Relaxed point defects in HfZr3N (Pmn21)

Each is one defect in a periodic cell, named by the atoms that it adds and removes. Nearby atoms may have rearranged, and its site needn't be the most stable one. Unless it was free, the lattice is the bulk crystal's, which may come from another functional.

One interstitial Cu atom (CuHf16N16Zr48), relaxed in r2SCAN with the lattice free:
81
Lattice="-6.5393 -0.009 10.433 -0.0122 0.069 -20.8737 0.0383 -11.3372 -10.3993" pbc="T T T"
Zr -1.61 -9.327 -23.443
N -3.256 -8.511 -22.097
Hf -0.022 -4.623 -20.85
Zr -3.263 -10.326 -20.836
Hf 0.024 -10.31 -20.795
Zr -1.604 -7.598 -20.814
N -0.04 -2.776 -19.621
Zr -1.654 -3.621 -18.275
Zr -0.022 -0.894 -18.325
Zr -4.893 -9.322 -18.214
Zr -1.611 -9.328 -18.225
Hf -3.228 -6.609 -18.183
N -3.283 -2.734 -16.994
N -3.238 -8.453 -16.929
Zr -3.275 -4.623 -15.711
Hf -0.075 -4.578 -15.656
Zr -1.676 -1.883 -15.656
Hf -6.501 -10.319 -15.586
Zr -3.224 -10.329 -15.64
Hf 0.016 -10.304 -15.595
Zr -4.843 -7.599 -15.61
Zr -1.6 -7.604 -15.62
N -0.026 -2.785 -14.376
N -6.502 -8.474 -14.317
Zr -4.874 -3.64 -13.077
Zr -4.872 -9.343 -13.01
Zr -1.608 -9.338 -13.012
Zr -6.482 -6.61 -13.008
Hf -3.229 -6.625 -12.984
Zr -1.619 -3.649 -13.038
Hf -3.259 -0.941 -13.038
N -3.276 -2.759 -11.768
N -3.241 -8.46 -11.717
Zr -3.284 -4.648 -10.499
Zr -4.946 -1.903 -10.495
Zr -3.256 -10.337 -10.426
Hf 0.011 -10.343 -10.368
Zr -4.876 -7.614 -10.399
Zr -1.606 -7.618 -10.406
Hf -0.002 -4.65 -10.438
Zr -1.659 -1.934 -10.428
N -0.009 -2.842 -9.16
N -6.511 -8.486 -9.099
N 0.018 -8.518 -9.1
Zr -4.941 -3.597 -7.927
Zr -0.001 -0.963 -7.871
Zr -4.882 -9.356 -7.786
Zr -1.604 -9.385 -7.811
Hf -3.225 -6.675 -7.799
Zr -6.469 -6.603 -7.805
Zr -1.635 -3.686 -7.837
Hf -3.268 -0.939 -7.844
N -3.295 -2.728 -6.609
N -3.235 -8.492 -6.504
Zr -3.623 -4.609 -5.517
Zr -1.526 -7.746 -5.253
Zr -4.973 -1.888 -5.273
Zr -3.247 -10.378 -5.205
Zr -4.824 -7.629 -5.156
Zr -1.685 -1.99 -5.196
Cu -1.973 -5.557 -4.045
N -6.505 -8.487 -3.892
Zr -4.87 -3.676 -2.701
Zr -4.907 -9.395 -2.563
Zr -6.495 -6.625 -2.61
Hf -3.266 -0.962 -2.607
Zr -6.542 -0.945 -2.646
Zr -1.538 -3.599 -2.511
Hf -3.324 -6.766 -2.368
N -3.272 -2.801 -1.335
Zr -3.277 -4.683 -0.028
Zr -4.921 -1.96 -0.039
Zr -1.652 -1.937 0.01
Zr -4.889 -7.67 0.07
Zr -6.484 -6.654 2.603
Zr -4.894 -3.692 2.574
Hf -3.284 -0.986 2.606
Hf -6.434 -4.659 5.182
Zr -4.902 -1.951 5.189
N -6.523 -2.857 6.485
Zr -6.522 -0.944 7.755
